Relaxed surfaces of SnTaS2 (P-6m2)

Miller indices refer to the conventional cell with roughly a = 3.3 Å, c = 8.8 Å. A slab's termination, or an adsorbate's site, needn't be the most stable one. Unless it was free, the lattice is the bulk crystal's, which may come from another functional.

A (0001) slab (4 S, 2 Sn and 2 Ta atoms), relaxed in r2SCAN with the first 3 atoms held:
8
Lattice="3.3266 0 0 -1.6633 2.881 0 0 0 29.5993" pbc="T T F"
Sn 0 0 13.384
S 0 0 16.215
Ta 0 1.921 17.767
S 0 0 7.494
Ta 0 1.921 9.026
S 0 0 10.587
S 0 0 19.312
Sn 0 0 21.941
